Relaxed structures: amorphous As47S53

A learned potential made each cell by melting and quenching, and set its density. DFT then relaxed only the atoms.

A cell of the glass (As38S43), relaxed in r2SCAN-D3:
81
Lattice="13.0659 0 0 0 13.0659 0 0 0 13.0659" pbc="T T T"
As 1.909 9.456 0.007
As 8.693 6.876 0.21
As 6.126 7.014 0.469
As 11.471 9.469 0.594
S 12.164 11.609 0.727
As 7.034 13.007 0.976
S 2.829 5.32 1.114
S 3.109 10.961 1.203
S 0.381 8.5 1.343
As 8.355 2.98 1.493
S 5.914 8.984 1.54
As 8.086 9.709 1.566
As 0.765 4.603 1.855
S 1.44 2.449 2.239
As 3.674 2.81 2.218
S 9.518 6.102 2.209
S 6.827 1.617 2.535
S 7.861 11.663 2.626
S 3.993 0.427 2.74
As 2.145 12.098 2.918
S 10.49 1.122 3.373
As 5.08 5.649 3.589
As 2.217 7.378 3.637
As 8.161 7.056 3.732
S 10.963 10.21 3.804
S 0.924 5.512 3.93
As 11.707 8.057 3.872
S 4.08 3.712 4.25
As 12.09 2.382 4.468
As 8.944 2.086 4.731
S 7.042 5.276 4.652
S 3.138 11.089 4.74
As 5.028 12.364 4.659
S 3.974 7.03 5.046
As 0.708 8.795 5.106
As 9.262 9.865 5.327
S 0.282 0.745 5.389
As 9.879 7.459 5.517
S 8.266 0.145 5.742
S 10.616 2.862 6.136
S 4.68 0.886 6.221
S 6.2 10.926 6.605
S 1.585 3.408 6.983
S 0.585 7.65 7.046
S 6.916 7.722 7.21
S 10.251 10.191 7.312
As 0.332 1.622 7.525
As 10.609 12.439 7.456
As 7.611 1.11 7.672
As 2.521 8.581 7.815
S 8.579 4.681 7.929
As 0.753 11.483 7.902
As 5.576 12.704 7.91
As 10.701 5.504 7.995
As 5.716 9.321 8.216
S 1.998 0.257 8.279
As 3.793 5.459 8.304
S 9.166 0.169 9.019
As 2.082 3.859 9.131
As 7.893 6.501 9.067
S 12.063 12.099 9.193
S 9.995 7.281 9.28
S 1.89 10.163 9.356
S 11.611 4.119 9.54
S 3.08 7.253 9.543
S 5.422 4.536 9.599
As 0.238 5.646 9.645
S 7.231 10.305 9.601
As 4.425 2.521 9.906
S 6.116 7.775 11.403
S 11.943 9.451 11.45
S 7.436 1.907 11.505
As 6.212 10.04 11.626
S 0.598 5.602 11.815
As 2.854 4.959 11.942
S 3.65 2.724 11.967
S 8.778 5.011 12.034
As 0.34 11.096 11.953
S 8.277 10.473 12.483
As 6.937 3.776 12.67
As 8.999 1.121 13.016

A cell of the glass (As38S43), relaxed in r2SCAN-D3:
81
Lattice="13.0659 0 0 0 13.0659 0 0 0 13.0659" pbc="T T T"
S 6.481 8.727 0.08
As 8.601 1.255 0.579
As 7.967 7.132 0.607
As 12.778 6.159 0.699
S 8.549 12.066 0.689
S 11.984 2.555 0.775
S 1.802 6.981 0.987
S 13.013 10.073 1.376
As 11.898 12.052 1.586
As 5.738 2.791 1.88
As 9.585 8.601 1.947
S 3.781 3.687 2.546
As 10.475 5.127 2.557
S 7.27 4.349 2.72
S 0.681 12.928 2.661
S 12.689 5.324 2.788
As 1.535 10.848 2.824
S 7.925 9.699 2.999
As 8.462 11.903 2.953
As 4.385 12.571 3.027
S 10.666 11.971 3.504
S 9.984 7.165 3.718
S 4.346 8.862 3.682
As 5.809 1.272 3.863
S 10.372 3.551 4.118
As 4.542 6.692 4.319
As 8.137 3.377 4.545
S 0.332 9.986 4.617
As 4.287 3.144 4.696
S 2.414 6.193 4.75
As 7.672 6.985 5.142
As 5.534 10.228 5.095
S 4.031 11.87 5.186
As 2.416 1.64 5.278
S 0.706 3.152 5.524
S 8.014 5.012 6.134
As 0.175 11.666 6.086
As 1.789 7.814 6.236
S 12.735 6.983 6.3
S 5.399 6.965 6.494
As 9.305 0.441 6.624
S 8.732 8.25 6.686
S 11.426 10.591 6.906
As 4.591 8.998 7.111
S 3.308 1.503 7.358
S 7.586 1.687 7.414
S 8.224 11.631 7.405
As 0.553 3.453 7.742
S 1.668 11.093 7.773
As 3.024 3.702 7.929
S 11.028 0.726 8.196
As 0.175 5.957 8.241
S 2.239 6.887 8.312
As 7.588 7.709 8.568
As 6.787 12.945 8.57
S 6.125 9.466 8.74
As 10.965 11.652 8.859
S 10.797 8.084 9.258
As 0.278 10.783 9.504
S 8.805 3.537 9.929
S 3.288 3.474 10.176
S 0.541 1.299 10.287
As 2.841 1.266 10.369
As 9.031 8.831 10.417
S 8.108 12.96 10.433
S 7.001 3.275 10.849
As 12.386 8.737 10.797
S 11.878 4.453 10.88
S 1.705 11.284 11.137
S 3.578 8.484 11.39
As 5.578 7.445 11.473
S 9.067 6.917 11.705
As 6.886 1.184 11.819
As 9.901 3.953 11.854
S 11.204 10.149 11.888
As 2.64 6.504 12.01
As 0.767 0.066 12.181
As 10.648 1.61 12.238
As 0.233 3.957 12.561
S 2.737 1.091 12.663
S 4.664 5.707 12.656

A cell of the glass (As38S43), relaxed in r2SCAN-D3:
81
Lattice="13.0659 0 0 0 13.0659 0 0 0 13.0659" pbc="T T T"
As 1.736 6.371 0.017
S 3.094 3.005 0.106
As 5.288 2.229 0.218
S 8.296 1.719 0.271
S 10.539 4.335 0.435
As 6.228 8.028 0.528
As 10.625 11.214 0.68
S 4.988 0.02 0.853
As 8.377 3.879 1.117
S 0.953 12.148 1.648
S 8.428 11.438 1.745
S 11.46 1.229 2.068
As 4.781 5.264 2.059
As 13.027 8.528 2.092
As 10.564 9.145 2.08
S 6.631 6.535 2.203
S 5.711 3.18 2.257
As 11.209 3.517 2.433
As 0.586 1.183 2.455
As 4.361 0.048 3.011
As 1.215 5.289 3.143
S 3.285 8.171 3.138
S 12.432 6.611 3.154
S 9.158 3.315 3.277
S 4.632 10.876 3.282
S 11.188 10.826 3.495
As 9.231 12.047 3.731
S 6.438 0.481 3.845
As 2.703 10.106 4.185
S 4.397 5.162 4.304
As 2.686 6.605 4.642
S 0.763 0.683 4.704
As 2.144 2.438 4.972
S 0.572 4.107 4.975
S 8.519 10.403 5.215
S 7.562 6.428 5.848
As 5.863 0.036 5.97
S 12.807 8.704 5.958
As 6.939 4.248 6.104
S 10.97 5.805 6.184
As 12.989 10.938 6.177
S 3.369 9.543 6.299
As 6.649 10.77 6.355
S 7.696 1.187 6.594
S 5.126 4.817 7.389
As 2.088 2.84 7.455
As 9.101 6.117 7.481
As 12.143 4.513 7.626
As 2.037 10.752 7.669
S 8.502 3.942 7.752
S 11.478 10.873 7.875
As 4.495 2.799 8.127
As 12.026 8.676 8.071
S 0.704 5.997 8.257
S 1.661 0.87 8.492
S 7.051 11.483 8.488
As 8.276 0.307 8.623
S 1.116 9.2 9.082
S 8.751 8.717 9.377
S 11.073 4.837 9.674
S 3.764 3.808 10.012
S 5.871 7.256 10.15
S 6.935 1.191 10.206
As 0.824 2.071 10.305
As 12.732 6.246 10.292
As 0.244 11.102 10.348
As 8.061 6.656 10.409
As 7.899 9.799 11.118
As 3.177 1.972 11.157
As 8.509 2.561 11.21
As 11.59 9.789 11.537
S 9.758 11.225 11.516
S 12.917 0.557 11.698
S 7.251 4.332 11.653
S 0.747 4.85 11.717
S 3.083 7.607 11.767
S 1.993 10.818 11.806
As 5.016 6.417 12.036
As 8.45 7.875 12.6
As 1.788 12.852 12.734
S 13.044 7.809 12.998

A cell of the glass (As38S43), relaxed in r2SCAN-D3:
81
Lattice="13.0659 0 0 0 13.0659 0 0 0 13.0659" pbc="T T T"
As 6.449 9.075 0.144
S 5.315 12.566 0.148
As 8.784 7.049 0.716
S 12.693 4.852 0.804
S 2.804 8.589 0.943
S 7.543 2.281 1.093
As 3.254 4.817 1.06
As 1.885 12.351 1.18
S 8.344 12.106 1.275
As 2.106 1.787 1.545
As 6.314 11.159 1.651
S 6.89 7.598 1.854
S 12.923 1.856 1.974
S 10.45 7.582 2.188
As 12.637 12.66 2.183
As 1.211 7.688 2.286
S 3.024 11.469 2.901
As 10.557 5.446 3.006
S 0.072 9.519 2.953
As 4.633 4.906 3.139
S 4.991 1.426 3.406
S 4.315 7.109 3.753
As 2.844 1.844 3.941
S 12.604 5.504 3.975
S 2.895 4.088 4.324
S 2.392 7.385 4.277
As 1.48 10.66 4.341
S 0.167 12.488 4.366
S 7.348 12.622 4.563
S 10.31 2.044 4.718
S 9.162 5.747 4.824
As 5.241 0.084 5.194
S 7.067 3.17 5.587
S 10.169 11.428 5.626
S 7.775 9.251 5.659
As 10.48 7.214 5.946
As 12.03 5.296 6.195
As 10.92 0.489 6.29
As 8.036 11.439 6.347
As 9.186 3.065 6.43
As 6.139 1.658 6.944
S 6.452 6.471 6.94
As 6.155 8.704 7.153
S 0.647 6.267 7.31
As 0.06 8.478 7.315
S 4.302 2.883 7.39
S 9.143 1.055 7.589
S 9.888 6.898 8.115
S 12.321 11.554 8.177
S 1.311 1.069 8.317
S 4.04 12.421 8.372
S 1.859 9.085 8.522
As 5.747 5.661 8.948
As 10.438 10.513 8.947
As 11.419 8.214 9.143
S 7.737 4.545 9.24
As 7.475 8.871 9.334
As 0.388 2.942 9.367
As 4.435 10.408 9.362
As 4.113 2.742 9.643
S 11.374 2.127 9.774
As 2.862 0.55 9.875
S 6.521 10.734 10.231
S 5.961 1.619 10.293
S 6.022 7.418 10.33
As 13.018 11.88 10.299
As 1.21 9.638 10.621
As 7.627 3.026 10.847
S 11.662 5.349 10.893
S 11.038 11.059 11.086
S 1.891 6.196 11.343
S 3.252 10.441 11.275
S 1.028 2.584 11.537
As 12.002 1.796 11.951
As 12.948 6.559 12.362
As 10.992 4.043 12.624
S 8.665 9.008 12.65
As 3.56 6.889 12.742
As 7.374 0.4 12.822
S 4.549 3.517 12.805
As 6.749 4.052 12.993

A cell of the glass (As38S42), relaxed in r2SCAN-D3:
80
Lattice="13.01 0 0 0 13.01 0 0 0 13.01" pbc="T T T"
As 12.45 10.922 0.317
As 3.027 1.308 0.553
As 12.942 7.217 0.895
As 4.625 4.496 1.028
S 2.07 7.755 1.413
S 10.025 5.134 1.502
S 8.969 8.321 1.531
As 8.473 1.885 1.689
S 4.011 10.575 1.651
S 0.692 3.619 1.843
S 4.068 2.591 2.116
As 1.845 9.918 2.056
S 1.872 0.304 2.17
As 6.972 11.203 2.208
S 6.422 4.937 2.308
As 0.001 1.564 2.469
S 10.183 11.567 2.823
S 12.121 7.692 2.949
As 10.183 3.311 2.951
As 9.994 6.849 2.952
As 8.727 9.793 3.23
As 8.434 12.954 3.302
As 6.919 2.972 3.378
S 5.394 8.312 3.586
As 4.503 10.433 3.833
S 2.251 10.035 4.271
S 8.673 3.85 4.545
As 0.295 2.192 4.88
S 11.401 0.964 5.075
S 1.991 0.794 5.437
As 2.416 7.117 5.466
S 11.753 5.012 5.646
As 6.076 7.568 5.594
S 2.35 4.894 6.101
S 10.037 7.66 6.477
S 7.026 9.406 6.519
As 5.158 1.519 6.557
As 10.11 11.047 6.716
S 4.134 7.779 6.8
S 0.874 7.983 6.89
S 5.778 3.675 7.044
As 0.427 4.306 7.04
S 9 12.989 6.99
As 10.522 1.62 7.065
As 12.52 11.765 7.159
As 2.727 1.746 7.344
As 10.544 5.673 7.474
As 8.483 8.348 7.963
As 1.988 9.651 8.037
S 5.993 0.251 8.175
S 12.099 0.665 8.336
S 9.504 10.197 8.713
S 2.642 12.948 8.733
As 12.664 5.927 8.8
S 12.991 10.37 8.886
As 6.271 3.528 9.233
S 7.059 5.608 9.389
S 12.162 3.864 9.677
As 4.468 0.605 9.835
S 6.209 10.522 9.898
As 4.495 7.712 10.034
S 2.534 8.937 10.146
As 4.09 3.82 10.532
S 3.224 5.881 10.586
S 10.119 6.463 10.974
As 0.13 12.918 11.014
As 4.83 11.621 11.304
S 9.084 3.402 11.385
As 8.099 5.438 11.474
As 7.138 9.223 11.483
As 11.102 4.492 11.586
S 11.223 11.891 11.618
S 5.651 3.552 12.205
S 5.236 8.167 12.184
S 1.392 11.509 12.27
S 6.484 12.871 12.273
S 12.564 1.678 12.458
S 12.194 8.831 12.51
As 1.305 3.071 12.772
As 7.889 11.245 12.924

A cell of the glass (As38S43), relaxed in r2SCAN-D3:
81
Lattice="13.0659 0 0 0 13.0659 0 0 0 13.0659" pbc="T T T"
S 6.894 3.495 0.011
S 4.622 0.139 0.08
As 2.111 6.868 0.233
S 2.397 3.708 0.317
As 10.798 7.409 0.28
S 8.507 0.726 0.474
S 2.094 9.054 0.817
S 10.558 5.226 0.866
S 4.165 6.61 1.164
S 5.758 10.125 1.348
As 4.105 4.38 1.695
S 0.664 6.34 1.88
S 9.463 8.16 1.946
As 9.845 10.409 2.006
As 0.947 4.072 2.056
S 12.103 10.781 2.111
As 4.099 0.207 2.241
S 2.38 11.833 2.321
As 6.156 11.883 2.714
As 10.711 3.197 3.459
S 2.723 4.219 3.48
S 9.135 4.911 3.72
As 4.516 8.939 3.68
S 6.416 7.686 3.931
S 0.753 1.263 3.969
S 9.772 1.346 4.293
As 12.387 11.126 4.326
As 5.608 5.614 4.399
As 11.593 7.347 4.401
As 1.588 12.281 4.444
S 5.459 10.802 4.59
As 0.403 8.989 4.683
S 12.248 4.008 4.898
As 7.576 4.173 5.092
S 9.748 8.186 5.394
As 0.096 2.006 6.024
S 3.633 8.788 6.074
As 2.722 6.582 6.299
S 7.423 0.086 6.492
As 9.191 1.538 6.514
S 1.927 3.364 6.634
As 8.943 11.451 6.7
As 5.08 5.873 6.827
As 12.351 6.912 6.777
As 5.778 8.282 6.943
S 5.297 2.674 7.002
S 7.951 5.19 7.112
As 0.406 9.087 7.176
S 0.964 13.012 7.313
S 10.508 12.971 7.363
As 3.146 0.027 7.624
As 10.28 8.002 7.629
S 11.468 9.918 7.934
As 3.355 2.484 8.185
As 7.133 3.377 8.368
S 2.29 6.546 8.524
As 0.314 5.4 8.554
S 8.352 10.454 8.7
S 11.187 2.98 9.002
S 5.404 8.618 9.123
As 6.135 10.806 9.123
S 6.331 4.817 9.855
S 12.275 6.854 9.918
S 3.217 12.548 9.879
As 1.153 11.599 10.047
As 12.043 1.544 10.348
As 10.366 5.598 10.398
S 1.63 9.395 10.409
S 6.518 1.432 10.588
S 10.234 0.042 10.659
S 6.608 10.943 11.348
As 5.452 3.266 11.363
S 9.379 7.269 11.553
As 8.361 2.183 11.869
As 11.93 4.683 12.231
S 0.796 11.892 12.284
As 0.483 9.639 12.36
S 11.75 2.474 12.516
As 4.658 10.995 12.52
S 9.797 10.661 12.849
As 10.506 12.846 12.875
